Relaxed structures from a DFT study of an O vacancy in amorphous In-Ga-Zn oxide (In:Ga:Zn = 1:2:1)

They can include metastable forms and reference structures, such as a clean host or a free molecule. Learned potentials proposed many of the starting structures, and made any amorphous part.

A periodic cell (Ga36In18O98Zn18, charge +2), relaxed in r2SCAN:
170
Lattice="12.9293 0 0 0 12.9293 0 0 0 12.9293" pbc="T T T"
Ga 4.687 12.46 0.334
Zn 4.776 2.515 0.361
Zn 12.604 7.564 0.414
In 5.646 5.36 0.517
Ga 7.696 11.87 0.455
O 0.956 3.81 0.561
Ga 2.387 10.776 0.586
In 9.511 5.899 0.686
O 4.389 7.24 0.765
In 5.104 9.282 0.81
O 0.652 0.71 1.025
O 3.828 4.342 1.002
O 11.405 9.051 0.982
Ga 11.975 1.598 1.265
O 9.129 7.896 1.346
O 5.073 0.956 1.437
O 10.257 1.021 1.394
O 1.183 8.066 1.409
O 3.997 11.003 1.584
In 2.511 6.549 1.67
O 1.124 10.883 1.882
O 7.423 12.325 2.236
O 7.657 2.234 2.423
Ga 0.99 3.627 2.445
O 6.136 4.851 2.467
Ga 0.794 12.582 2.502
O 9.201 4.999 2.554
Ga 10.488 8.831 2.586
O 6.035 8.877 2.591
O 12.368 2.654 2.739
Zn 7.795 8.225 2.71
Zn 0.539 9.241 2.762
Ga 6.238 1.032 2.945
O 1.117 5.387 2.931
Zn 9.266 1.221 3.005
Ga 7.692 3.989 2.976
O 8.999 9.814 3.044
O 2.491 2.855 3.229
In 4.188 4.295 3.256
O 12.179 0.002 3.408
Zn 3.627 11.473 3.44
O 11.052 7.22 3.491
O 3.522 6.284 3.579
Ga 8.157 11.291 3.622
O 4.985 2.437 3.762
O 11.771 9.685 3.8
O 2.118 12.8 3.781
Ga 9.702 6.034 3.987
O 4.73 12.927 4.042
Ga 3.353 1.39 4.062
O 8.37 7.243 4.303
Ga 5.581 9.378 4.309
O 9.445 12.382 4.337
Ga 11.901 1.701 4.426
O 0.966 8.186 4.446
O 3.813 9.865 4.471
O 10.1 2.027 4.62
O 6.698 10.794 4.652
O 7.058 1.042 4.763
O 7.677 4.117 4.828
In 11.391 11.51 4.78
In 1.681 6.127 4.871
Ga 12.026 7.99 4.916
Zn 4.736 6.628 5.14
O 12.828 3.063 5.336
O 5.998 7.987 5.434
In 6.075 2.945 5.487
O 4.845 4.687 5.464
O 10.101 5.09 5.486
Zn 11.875 4.614 5.625
In 2.293 9.238 5.735
Zn 1.262 12.645 5.693
In 5.968 12.43 5.757
O 12.341 0.477 5.927
In 8.849 0.934 5.936
O 2.595 1.457 5.879
O 12.685 6.344 5.881
O 0.743 10.734 5.925
Ga 7.747 7.597 5.963
O 2.093 4.49 6.155
O 3.099 7.247 6.247
Ga 1.393 2.846 6.373
Ga 8.618 4.411 6.446
O 11.031 8.354 6.439
O 10.75 11.472 6.768
O 7.729 12.358 6.914
O 5.097 1.632 6.953
Zn 3.689 4.951 7.015
O 8.131 9.08 7.046
O 4.452 11.919 7.039
O 7.554 2.797 7.092
O 7.964 6.116 7.075
Ga 3.565 0.579 7.391
Ga 11.374 0.149 7.52
In 10.053 9.79 7.718
O 1.881 12.546 7.669
O 9.939 1.285 7.75
In 12.211 7.252 7.836
O 2.486 9.43 7.855
O 0.974 2.501 8.136
O 9.536 4.312 8.138
In 0.727 10.764 8.094
Ga 3.336 7.579 8.202
O 5.026 8.614 8.175
Zn 4.281 10.41 8.154
Ga 6.316 2.074 8.277
Ga 6.816 8.916 8.401
O 1.207 6.894 8.505
O 4.146 5.861 8.554
O 12.028 9.387 8.666
Ga 7.717 12.009 8.683
Ga 8.817 6.085 8.774
Ga 1.183 0.826 8.946
O 12.499 12.645 8.886
Ga 9.775 2.706 9.015
O 3.195 1.101 9.218
O 10.59 6.728 9.157
O 6.626 10.597 9.218
O 6.873 0.622 9.267
O 9.31 11.243 9.293
O 7.869 7.783 9.373
O 5.432 3.092 9.562
Zn 0.236 3.593 9.595
O 11.482 2.513 9.697
Zn 5.531 5.078 9.662
Zn 3.506 2.838 10.117
O 7.627 5.305 10.085
O 3.979 10.838 10.102
O 3.063 7.866 10.264
O 1.064 10.377 10.282
In 1.374 6.264 10.448
O 8.575 2.58 10.517
O 2.061 4.163 10.486
Ga 12.434 9.42 10.491
O 12.439 5.109 10.628
Zn 3.658 12.691 10.553
Ga 2.691 9.653 10.673
O 0.851 1.116 10.773
Ga 11.955 1.169 10.865
Zn 5.786 10.419 10.946
Ga 11.181 6.571 10.974
In 6.68 1.538 11.136
Ga 9.869 11.432 11.06
O 12.707 7.744 11.207
In 7.307 7.24 11.259
O 10.535 0.163 11.355
O 5.21 5.927 11.384
O 10.989 10.014 11.368
O 5.056 0.425 11.644
Ga 7.932 4.189 11.566
O 9.602 7.46 11.701
Ga 4.001 7.254 11.805
O 5.726 8.597 11.752
O 3.217 2.468 12.109
O 6.405 3.315 12.329
O 2.383 6.12 12.345
O 7.952 0.45 12.393
Zn 1.833 1.113 12.48
In 9.546 1.824 12.522
O 11.735 2.312 12.456
Ga 2.454 4.174 12.459
Zn 12.224 4.213 12.454
O 3.046 9.417 12.484
O 8.857 10.655 12.528
O 2.85 12.309 12.533
O 9.433 3.971 12.618
Ga 9.939 9.036 12.738
O 7.554 5.861 12.79
O 6.029 11.113 12.834
O 11.498 5.989 12.916

A periodic cell (Ga36In18O98Zn18, charge +2), relaxed in HSE06:
170
Lattice="12.9293 0 0 0 12.9293 0 0 0 12.9293" pbc="T T T"
Zn 4.776 2.499 0.33
Ga 4.699 12.462 0.34
Zn 12.589 7.579 0.409
Ga 7.702 11.877 0.44
In 5.634 5.367 0.517
O 0.954 3.83 0.571
Ga 2.404 10.778 0.582
In 9.491 5.901 0.691
O 4.374 7.246 0.764
In 5.11 9.277 0.809
O 0.641 0.699 1.023
O 3.821 4.358 0.993
O 11.394 9.062 0.986
Ga 11.975 1.594 1.274
O 9.132 7.898 1.35
O 5.068 0.958 1.442
O 10.254 1.043 1.392
O 1.17 8.034 1.426
O 4.009 10.991 1.579
In 2.507 6.54 1.675
O 1.146 10.878 1.88
O 7.423 12.323 2.218
O 7.641 2.243 2.446
Ga 0.996 3.626 2.449
O 6.119 4.841 2.455
Ga 0.79 12.571 2.499
O 9.177 5.018 2.558
Ga 10.49 8.829 2.589
O 6.042 8.885 2.584
O 12.384 2.643 2.745
Zn 7.805 8.228 2.722
Zn 0.552 9.236 2.768
O 1.127 5.379 2.944
Ga 6.219 1.05 2.952
Zn 9.25 1.222 2.999
Ga 7.676 3.999 2.985
O 9.009 9.817 3.059
O 2.497 2.853 3.221
In 4.183 4.287 3.249
Zn 3.625 11.471 3.438
O 12.168 12.923 3.388
O 11.048 7.23 3.506
O 3.515 6.268 3.572
Ga 8.136 11.288 3.6
O 4.974 2.438 3.774
O 11.775 9.69 3.806
O 2.109 12.797 3.777
O 4.719 0.002 4.046
Ga 9.7 6.04 3.991
Ga 3.342 1.388 4.07
O 8.379 7.251 4.318
Ga 5.58 9.376 4.302
O 9.411 12.387 4.319
Ga 11.899 1.695 4.428
O 0.973 8.182 4.462
O 3.817 9.864 4.479
O 10.098 2 4.62
O 6.687 10.799 4.641
In 11.33 11.523 4.726
O 7.04 1.045 4.77
O 7.655 4.119 4.833
In 1.677 6.124 4.874
Ga 12.035 7.993 4.924
Zn 4.744 6.619 5.121
O 12.81 3.05 5.356
O 6.008 7.981 5.415
In 6.061 2.949 5.492
O 4.834 4.682 5.459
O 10.09 5.065 5.468
Zn 11.873 4.619 5.628
In 2.314 9.216 5.747
In 5.968 12.429 5.747
Zn 1.258 12.615 5.697
O 12.342 0.453 5.897
In 8.833 0.941 5.933
O 2.589 1.46 5.879
O 12.681 6.344 5.878
Ga 7.748 7.601 5.972
O 0.796 10.698 5.961
O 2.075 4.491 6.155
O 3.114 7.239 6.254
Ga 1.385 2.843 6.375
Ga 8.607 4.414 6.444
O 11.045 8.351 6.448
O 10.732 11.473 6.717
O 7.718 12.375 6.914
O 5.081 1.66 6.963
Zn 3.672 4.968 7.004
O 7.54 2.8 7.087
O 7.974 6.12 7.078
O 8.159 9.073 7.062
O 4.479 11.944 7.051
Ga 3.564 0.589 7.392
Ga 11.376 0.132 7.488
O 9.952 1.282 7.73
In 10.078 9.806 7.695
O 1.898 12.542 7.668
In 12.185 7.242 7.844
O 2.53 9.408 7.864
O 0.977 2.493 8.138
O 9.519 4.301 8.134
In 0.755 10.748 8.095
Ga 3.431 7.604 8.2
O 5.076 8.644 8.161
Zn 4.296 10.429 8.159
Ga 6.306 2.084 8.277
Ga 6.857 8.935 8.42
O 4.176 5.878 8.534
O 1.138 6.877 8.529
O 12.023 9.396 8.662
Ga 7.73 12.023 8.68
Ga 8.811 6.074 8.781
O 12.512 12.614 8.83
Ga 1.172 0.812 8.934
Ga 9.781 2.698 9.005
O 3.188 1.091 9.223
O 10.58 6.703 9.17
O 6.661 10.606 9.238
O 6.886 0.637 9.264
O 9.326 11.256 9.281
O 7.853 7.761 9.386
O 5.423 3.099 9.557
Zn 0.237 3.6 9.593
O 11.485 2.512 9.693
Zn 5.532 5.079 9.671
Zn 3.498 2.825 10.124
O 7.632 5.302 10.099
O 3.993 10.835 10.111
O 3.082 7.863 10.256
O 1.074 10.351 10.261
In 1.362 6.263 10.446
O 8.59 2.58 10.517
O 2.059 4.17 10.49
Ga 12.432 9.418 10.48
O 12.437 5.111 10.649
Zn 3.687 12.694 10.557
Ga 2.702 9.645 10.664
O 0.834 1.081 10.763
Ga 11.951 1.197 10.887
Ga 11.174 6.574 10.983
Zn 5.796 10.404 10.952
Ga 9.889 11.438 11.049
In 6.701 1.532 11.131
O 12.691 7.748 11.214
In 7.309 7.236 11.271
O 10.542 0.172 11.353
O 5.211 5.935 11.394
O 11.006 10.027 11.373
Ga 7.927 4.182 11.568
O 5.064 0.457 11.661
O 9.593 7.481 11.703
Ga 3.985 7.242 11.811
O 5.75 8.595 11.777
O 3.193 2.47 12.116
O 6.402 3.304 12.311
O 2.377 6.124 12.333
O 7.962 0.463 12.394
Zn 1.821 1.094 12.472
In 9.549 1.83 12.525
O 11.734 2.322 12.469
Ga 2.446 4.178 12.458
Zn 12.223 4.231 12.471
O 3.04 9.418 12.476
O 8.867 10.67 12.515
O 2.868 12.311 12.541
O 9.408 3.964 12.635
Ga 9.94 9.048 12.735
O 7.542 5.862 12.796
O 6.032 11.122 12.833
O 11.466 5.998 12.92

A periodic cell (Ga36In18O98Zn18, charge +2), relaxed in r2SCAN:
170
Lattice="12.9293 0 0 0 12.9293 0 0 0 12.9293" pbc="T T T"
O 11.456 5.972 0.034
Zn 5.028 2.297 0.066
Ga 4.72 12.488 0.448
O 7.37 6.514 0.505
Zn 12.618 7.524 0.463
In 5.605 5.382 0.62
Ga 2.447 10.784 0.579
Ga 7.745 11.899 0.57
O 0.898 3.818 0.671
In 9.438 5.913 0.669
In 5.241 9.342 0.808
O 4.37 7.382 0.858
O 11.503 9.066 0.988
O 0.659 0.667 1.094
O 3.642 4.675 1.207
Ga 12.014 1.6 1.297
O 1.237 7.995 1.406
O 5.037 1.001 1.528
O 10.307 0.986 1.507
O 9.272 7.994 1.51
O 4.037 10.979 1.606
In 2.571 6.54 1.867
O 1.191 10.872 1.881
O 7.304 12.246 2.331
Zn 7.587 7.578 2.378
O 7.658 2.213 2.582
Ga 0.985 3.63 2.567
O 6.123 4.856 2.588
O 9.181 5.015 2.576
Ga 10.592 8.779 2.631
O 6.247 8.913 2.575
Ga 0.815 12.54 2.571
O 12.393 2.601 2.801
Zn 0.702 9.196 2.758
Ga 6.202 1.039 3.028
Zn 9.313 1.287 3.103
Ga 7.681 3.992 3.052
O 1.126 5.366 3.095
O 2.491 2.831 3.311
In 4.186 4.272 3.344
O 9.543 10.139 3.349
Zn 3.676 11.442 3.457
O 11.11 7.17 3.565
Ga 8.127 11.235 3.624
O 12.247 12.877 3.586
O 3.57 6.268 3.753
O 12.014 9.594 3.785
O 2.176 12.751 3.809
O 4.966 2.41 3.871
Ga 9.696 6.061 4.017
Ga 3.35 1.361 4.132
O 4.784 12.88 4.091
O 8.271 7.201 4.242
Ga 5.7 9.26 4.289
O 9.248 12.543 4.332
O 1.148 8.076 4.439
In 11.037 11.373 4.383
Ga 11.992 1.73 4.506
O 3.961 9.831 4.464
O 10.194 2.031 4.747
O 6.796 10.662 4.749
O 7.727 4.062 4.908
Ga 12.234 7.93 4.881
O 6.982 1.083 4.962
In 1.76 5.954 5.043
O 12.902 3.23 5.255
Zn 4.75 6.572 5.365
O 4.889 4.682 5.545
In 6.08 2.952 5.579
Zn 11.818 4.65 5.623
O 10.067 5.192 5.58
O 5.977 7.994 5.603
In 2.48 9.139 5.708
In 6.035 12.309 5.757
Zn 1.321 12.57 5.755
O 2.57 1.386 5.947
In 8.833 0.965 6.004
O 12.761 6.306 5.979
Ga 7.762 7.568 5.968
O 12.716 0.842 6.104
O 1.096 10.651 6.063
O 3.058 7.208 6.346
O 2.15 4.362 6.385
O 11.268 8.395 6.376
Ga 1.28 2.751 6.46
Ga 8.589 4.448 6.531
O 10.983 11.662 6.497
O 8.513 8.975 6.907
O 7.811 12.286 6.953
O 4.53 12.175 7.13
O 4.724 2.313 7.222
Zn 3.856 4.469 7.198
O 7.925 6.125 7.15
O 7.489 2.871 7.251
Ga 11.529 0.293 7.408
In 10.417 9.938 7.445
Ga 3.57 0.778 7.509
O 9.992 1.307 7.741
In 12.175 7.219 7.86
O 1.92 12.527 7.887
O 2.93 9.347 7.951
O 9.498 4.345 8.234
In 1.039 10.63 8.155
Zn 4.442 10.597 8.231
O 0.924 2.479 8.26
Ga 2.995 7.348 8.26
Ga 6.149 2.377 8.446
O 4.147 5.881 8.495
O 1.17 6.914 8.623
Ga 7.828 9.263 8.578
O 12.217 9.417 8.634
O 6.366 10.384 8.74
Ga 7.439 12.002 8.679
Ga 8.776 6.108 8.866
O 6.412 0.657 9.032
Ga 9.748 2.696 9.007
O 9.176 10.576 9.043
O 12.364 12.814 8.992
Ga 1.201 0.827 9.093
O 10.568 6.778 9.2
O 3.184 1.189 9.373
O 7.807 7.722 9.464
Zn 0.176 3.523 9.746
O 11.369 2.527 9.84
O 5.366 3.365 9.773
Zn 5.415 5.303 9.805
O 4.122 10.93 10.179
Zn 3.49 2.933 10.272
O 7.632 5.378 10.281
O 3.113 7.87 10.288
O 1.144 10.347 10.304
O 8.41 2.441 10.424
Ga 12.412 9.478 10.502
Ga 11.815 0.906 10.632
O 1.976 4.165 10.62
In 1.276 6.243 10.577
O 7.683 11.845 10.562
O 12.363 5.119 10.675
Ga 2.83 9.682 10.659
Zn 3.742 12.777 10.659
O 0.732 1.082 10.89
Zn 6.056 10.551 10.928
In 7.006 0.892 11.01
Ga 11.133 6.595 11.029
Ga 9.539 11.325 10.953
O 10.294 0.094 11.224
O 12.649 7.781 11.228
O 10.883 10.037 11.291
Ga 7.766 3.938 11.422
In 7.276 7.281 11.443
O 5.24 6.154 11.509
O 5.118 0.632 11.768
O 9.564 7.46 11.814
O 5.911 8.823 11.777
Ga 3.844 7.31 11.968
O 3.208 2.542 12.279
O 2.332 6.165 12.381
Zn 1.804 1.15 12.54
O 11.668 2.318 12.531
O 6.321 3.616 12.52
Zn 12.197 4.194 12.514
O 3.085 9.419 12.467
In 9.601 1.856 12.648
O 9.211 4.014 12.569
Ga 2.429 4.219 12.642
O 2.92 12.357 12.57
O 8.885 10.645 12.713
O 7.903 0.685 12.836
Ga 9.997 9.086 12.82
O 6.067 11.251 12.898

A periodic cell (Ga36In18O98Zn18, charge +2), relaxed in HSE06:
170
Lattice="12.9293 0 0 0 12.9293 0 0 0 12.9293" pbc="T T T"
O 11.433 5.978 0.037
Zn 5.025 2.299 0.052
Ga 4.743 12.497 0.448
O 7.373 6.506 0.491
Zn 12.609 7.527 0.458
In 5.606 5.386 0.611
Ga 2.467 10.816 0.588
Ga 7.76 11.901 0.564
O 0.904 3.83 0.688
In 9.427 5.911 0.669
O 4.355 7.385 0.842
In 5.232 9.34 0.798
O 11.495 9.064 0.997
O 0.654 0.66 1.1
O 3.641 4.689 1.201
Ga 12.02 1.605 1.31
O 1.227 7.956 1.423
O 5.059 1.008 1.522
O 10.315 1 1.514
O 9.273 7.99 1.508
O 4.057 10.993 1.604
In 2.575 6.529 1.875
O 1.214 10.876 1.891
O 7.326 12.249 2.321
Zn 7.592 7.597 2.379
O 7.653 2.219 2.599
Ga 0.996 3.629 2.578
O 6.11 4.841 2.569
O 9.16 5.032 2.576
Ga 10.584 8.777 2.635
O 6.223 8.902 2.565
Ga 0.811 12.538 2.577
Zn 0.69 9.192 2.744
O 12.419 2.585 2.821
Ga 6.196 1.057 3.034
Zn 9.306 1.28 3.102
Ga 7.67 3.998 3.058
O 1.132 5.358 3.112
O 2.506 2.839 3.315
In 4.192 4.272 3.342
O 9.54 10.143 3.344
Zn 3.681 11.452 3.456
O 11.098 7.178 3.582
Ga 8.125 11.237 3.62
O 12.242 12.86 3.586
O 3.564 6.255 3.749
O 12.006 9.594 3.788
O 2.174 12.759 3.81
O 4.964 2.417 3.882
Ga 9.687 6.064 4.019
Ga 3.347 1.367 4.144
O 4.782 12.896 4.094
O 8.272 7.21 4.247
Ga 5.696 9.266 4.281
O 9.243 12.531 4.338
O 1.139 8.078 4.446
In 11.028 11.37 4.376
Ga 11.988 1.72 4.517
O 3.958 9.834 4.462
O 10.191 2.004 4.75
O 6.779 10.678 4.729
O 7.706 4.07 4.909
Ga 12.23 7.937 4.887
O 6.979 1.085 4.972
In 1.752 5.962 5.043
O 12.88 3.214 5.291
Zn 4.744 6.575 5.358
O 4.889 4.682 5.547
In 6.074 2.953 5.586
Zn 11.818 4.66 5.639
O 10.056 5.166 5.559
O 5.98 7.997 5.585
In 2.484 9.132 5.693
In 6.031 12.317 5.751
Zn 1.317 12.561 5.761
In 8.829 0.949 5.994
O 2.561 1.386 5.954
O 12.759 6.311 5.993
Ga 7.761 7.579 5.97
O 12.7 0.814 6.095
O 1.119 10.635 6.078
O 3.045 7.211 6.34
O 2.142 4.37 6.375
O 11.284 8.398 6.393
Ga 1.283 2.758 6.466
Ga 8.575 4.456 6.528
O 10.964 11.646 6.486
O 8.52 8.976 6.913
O 7.793 12.294 6.956
O 7.937 6.138 7.149
O 4.538 12.164 7.128
O 4.735 2.272 7.205
Zn 3.845 4.514 7.186
O 7.467 2.896 7.255
Ga 11.511 0.28 7.391
In 10.427 9.934 7.45
Ga 3.572 0.764 7.505
O 9.981 1.304 7.727
In 12.181 7.227 7.868
O 2.943 9.336 7.944
O 1.914 12.511 7.89
O 9.489 4.343 8.226
In 1.07 10.604 8.155
Zn 4.456 10.588 8.238
O 0.921 2.473 8.257
Ga 2.988 7.364 8.262
Ga 6.135 2.376 8.442
O 4.142 5.912 8.493
O 1.168 6.923 8.638
Ga 7.849 9.262 8.587
O 12.233 9.421 8.634
O 6.383 10.376 8.747
Ga 7.419 12.007 8.676
Ga 8.781 6.107 8.865
O 6.42 0.666 9.046
Ga 9.736 2.695 8.996
O 9.2 10.555 9.048
O 12.351 12.821 8.971
Ga 1.197 0.821 9.079
O 10.581 6.763 9.198
O 3.177 1.171 9.365
O 7.817 7.72 9.468
O 5.325 3.384 9.731
O 11.349 2.517 9.839
Zn 0.16 3.506 9.76
Zn 5.411 5.312 9.801
O 4.132 10.925 10.183
Zn 3.471 2.923 10.264
O 7.647 5.382 10.289
O 3.115 7.884 10.305
O 1.157 10.334 10.296
O 8.399 2.448 10.413
Ga 12.423 9.475 10.499
O 7.703 11.847 10.545
Ga 11.806 0.883 10.588
O 1.957 4.157 10.622
In 1.262 6.224 10.573
O 12.357 5.121 10.687
Ga 2.841 9.688 10.681
Zn 3.77 12.779 10.659
O 0.715 1.068 10.873
Zn 6.073 10.549 10.935
In 7.035 0.883 11.009
Ga 11.132 6.6 11.031
Ga 9.554 11.321 10.951
O 10.306 0.087 11.223
O 12.648 7.779 11.226
O 10.903 10.042 11.296
Ga 7.769 3.94 11.425
In 7.283 7.279 11.441
O 5.246 6.167 11.506
O 5.148 0.637 11.764
O 9.569 7.47 11.812
O 5.96 8.833 11.801
Ga 3.829 7.282 11.963
O 3.197 2.542 12.276
O 2.325 6.149 12.359
Zn 1.786 1.14 12.529
O 6.306 3.632 12.498
Zn 12.196 4.21 12.539
O 3.086 9.446 12.485
O 11.667 2.342 12.561
O 9.197 4.002 12.585
Ga 2.423 4.214 12.644
O 2.941 12.376 12.575
In 9.622 1.86 12.658
O 8.899 10.649 12.705
O 7.938 0.681 12.819
Ga 10.004 9.089 12.816
O 6.08 11.26 12.9

A periodic cell (Ga36In18O98Zn18, charge +2), relaxed in r2SCAN:
170
Lattice="12.9293 0 0 0 12.9293 0 0 0 12.9293" pbc="T T T"
Zn 4.969 2.229 0.085
O 6.145 11.202 0.145
In 5.516 5.442 0.546
Zn 12.593 7.477 0.458
Ga 4.715 12.404 0.469
O 0.888 3.801 0.628
Ga 2.436 10.699 0.594
In 9.447 5.844 0.667
Ga 7.841 11.893 0.683
O 4.37 7.346 0.808
In 5.281 9.292 0.865
O 11.429 9.002 0.98
O 0.733 0.696 1.071
O 3.624 4.63 1.147
Ga 12.068 1.596 1.239
O 10.363 0.998 1.413
O 9.147 7.835 1.374
O 1.191 7.984 1.424
O 5.073 0.935 1.532
O 4.017 10.902 1.622
In 2.534 6.515 1.834
O 1.159 10.834 1.875
O 7.609 2.298 2.449
Ga 1.004 3.613 2.518
O 6.083 4.861 2.453
O 7.64 12.383 2.483
Ga 0.859 12.531 2.515
O 9.185 4.987 2.564
Ga 10.525 8.796 2.595
Zn 7.844 8.201 2.742
O 6.076 8.822 2.7
O 12.404 2.598 2.768
Zn 0.593 9.195 2.758
Zn 9.274 1.432 2.881
Ga 6.289 1.006 2.998
Ga 7.641 4.047 2.986
O 9.039 9.797 3.025
O 1.11 5.346 3.077
O 2.515 2.842 3.293
In 4.198 4.278 3.327
O 11.043 7.165 3.502
Zn 3.705 11.448 3.466
O 12.28 12.836 3.495
O 3.561 6.252 3.72
O 5.017 2.42 3.802
O 11.842 9.615 3.792
Ga 8.287 11.223 3.825
O 2.204 12.768 3.772
Ga 9.665 6.02 4.016
Ga 3.402 1.368 4.084
O 4.804 12.905 4.074
Ga 11.975 1.645 4.423
O 8.303 7.192 4.358
O 1.038 8.115 4.43
Ga 5.645 9.338 4.412
O 3.888 9.857 4.503
O 10.145 1.857 4.564
O 7.144 1.017 4.82
O 7.716 4.097 4.835
O 6.759 10.756 4.777
O 9.585 12.007 4.842
Ga 12.137 7.872 4.855
In 11.611 11.397 4.88
In 1.751 5.998 5.01
O 12.901 3.07 5.317
Zn 4.715 6.571 5.378
In 6.135 2.917 5.491
O 10.092 5.072 5.515
Zn 11.847 4.547 5.583
O 4.896 4.648 5.577
O 5.939 8.005 5.66
In 2.362 9.217 5.706
Zn 1.365 12.654 5.71
In 5.987 12.438 5.813
In 8.92 0.806 5.946
O 2.576 1.404 5.912
O 12.723 6.241 5.909
O 0.898 10.727 5.911
O 12.486 0.559 5.974
Ga 7.711 7.557 6.041
O 2.987 7.271 6.268
Ga 1.41 2.835 6.444
O 2.227 4.442 6.399
O 11.206 8.32 6.371
Ga 8.596 4.393 6.49
O 5.067 1.603 6.862
O 8.416 9 6.959
O 11.352 11.408 6.99
O 4.401 11.901 7.014
O 7.937 6.065 7.113
O 7.693 12.415 7.092
O 7.466 2.902 7.202
Zn 3.923 4.648 7.302
Ga 3.574 0.574 7.421
Ga 11.533 0.278 7.544
In 10.324 9.757 7.585
O 10.004 1.284 7.698
In 12.153 7.123 7.825
O 1.861 12.509 7.783
O 2.741 9.38 7.909
In 0.693 10.756 8.076
O 0.974 2.469 8.202
O 9.559 4.294 8.168
Ga 2.913 7.443 8.203
Ga 6.071 2.308 8.277
Zn 4.367 10.482 8.273
O 4.261 6.203 8.408
O 1.145 6.801 8.554
Ga 7.728 9.296 8.642
O 12.18 9.249 8.668
Ga 8.763 6.03 8.808
O 6.301 10.433 8.847
Ga 7.285 12.117 8.802
Ga 9.777 2.67 9.009
O 4.893 3.586 8.955
Ga 1.268 0.832 9.059
O 12.472 12.803 9.057
O 6.296 0.774 9.217
O 10.524 6.746 9.16
O 9.13 10.487 9.16
O 3.24 1.119 9.268
O 7.718 7.665 9.374
O 11.454 2.46 9.736
Zn 0.177 3.535 9.672
Zn 5.468 5.371 9.671
Zn 3.401 2.939 10.122
O 7.552 5.25 10.091
O 4.082 10.874 10.209
O 2.969 7.891 10.272
O 1.048 10.401 10.261
O 8.568 2.439 10.457
In 1.238 6.262 10.55
Ga 12.388 9.447 10.521
O 1.946 4.187 10.573
O 12.331 5.106 10.617
Ga 2.708 9.711 10.638
O 7.666 11.956 10.621
Zn 3.779 12.741 10.617
Ga 11.927 0.938 10.711
O 0.86 1.111 10.859
Ga 11.105 6.575 10.994
Zn 6.115 10.59 11.046
Ga 9.517 11.332 10.963
O 10.387 0.058 11.195
In 6.961 1.112 11.158
O 12.631 7.752 11.238
In 7.284 7.227 11.337
O 10.877 10.028 11.308
O 5.11 6.12 11.435
Ga 7.857 4.064 11.515
O 9.54 7.447 11.727
O 5.092 0.482 11.812
O 6.035 8.808 11.85
Ga 3.747 7.328 11.927
O 6.313 3.149 11.977
O 3.236 2.551 12.163
O 11.772 2.229 12.418
Zn 12.164 4.159 12.444
O 2.268 6.16 12.385
O 3.037 9.351 12.437
Zn 1.889 1.099 12.51
In 9.663 1.78 12.49
O 9.394 3.924 12.543
Ga 2.405 4.203 12.572
O 2.905 12.276 12.598
O 8.888 10.63 12.711
O 7.466 5.744 12.8
Ga 9.949 9.044 12.765
O 7.969 0.641 12.884
O 11.45 5.943 12.924
